Relaxed crystal structures

V2GeP3 (Cm), relaxed in r2SCAN:
{"group": "Cm", "cell": {"a": 8.428, "b": 3.165, "c": 7.254, "beta": 116.88}, "sites": [["V", "2a", 0.156, 0, 0.196], ["V", "2a", 0.8626, 0, 0.828], ["P", "2a", 0.4052, 0, 0.1077], ["P", "2a", 0.6106, 0, 0.9136], ["Ge", "2a", 0.1447, 0, 0.5532], ["P", "2a", 0.8318, 0, 0.4646]]}

V2GeAs3 (C2/m), relaxed in r2SCAN:
{"group": "C2/m", "cell": {"a": 13.35, "b": 3.257, "c": 8.963, "beta": 97.66}, "sites": [["V", "4i", 0.0875, 0, 0.9415], ["V", "4i", 0.5965, 0, 0.4444], ["As", "4i", 0.0524, 0, 0.6492], ["As", "4i", 0.5555, 0, 0.1522], ["As", "4i", 0.7698, 0, 0.6213], ["Ge", "4i", 0.2708, 0, 0.112]]}

V2GeAs3 (Cm), relaxed in r2SCAN:
{"group": "Cm", "cell": {"a": 8.916, "b": 23.063, "c": 7.484, "beta": 117.85}, "sites": [["V", "2a", 0.156, 0, 0.198], ["V", "4b", 0.1527, 0.1428, 0.1906], ["V", "4b", 0.152, 0.2858, 0.1895], ["V", "4b", 0.1537, 0.4279, 0.1904], ["V", "2a", 0.8608, 0, 0.8245], ["V", "4b", 0.8573, 0.143, 0.8241], ["V", "4b", 0.856, 0.2857, 0.8211], ["V", "4b", 0.8501, 0.4286, 0.8135], ["As", "2a", 0.409, 0, 0.1057], ["As", "4b", 0.4058, 0.1428, 0.1108], ["As", "4b", 0.4076, 0.2857, 0.1141], ["As", "4b", 0.4069, 0.4291, 0.1139], ["Ge", "2a", 0.5956, 0, 0.8772], ["As", "4b", 0.5977, 0.1419, 0.8946], ["As", "4b", 0.5999, 0.2856, 0.8967], ["As", "4b", 0.6025, 0.4288, 0.9017], ["As", "2a", 0.1514, 0, 0.5444], ["Ge", "4b", 0.1516, 0.1429, 0.5442], ["Ge", "4b", 0.1533, 0.2854, 0.5476], ["Ge", "4b", 0.156, 0.4281, 0.5547], ["As", "2a", 0.8349, 0, 0.464], ["As", "4b", 0.838, 0.1431, 0.4623], ["As", "4b", 0.8383, 0.2857, 0.4615], ["As", "4b", 0.8451, 0.4278, 0.4607]]}
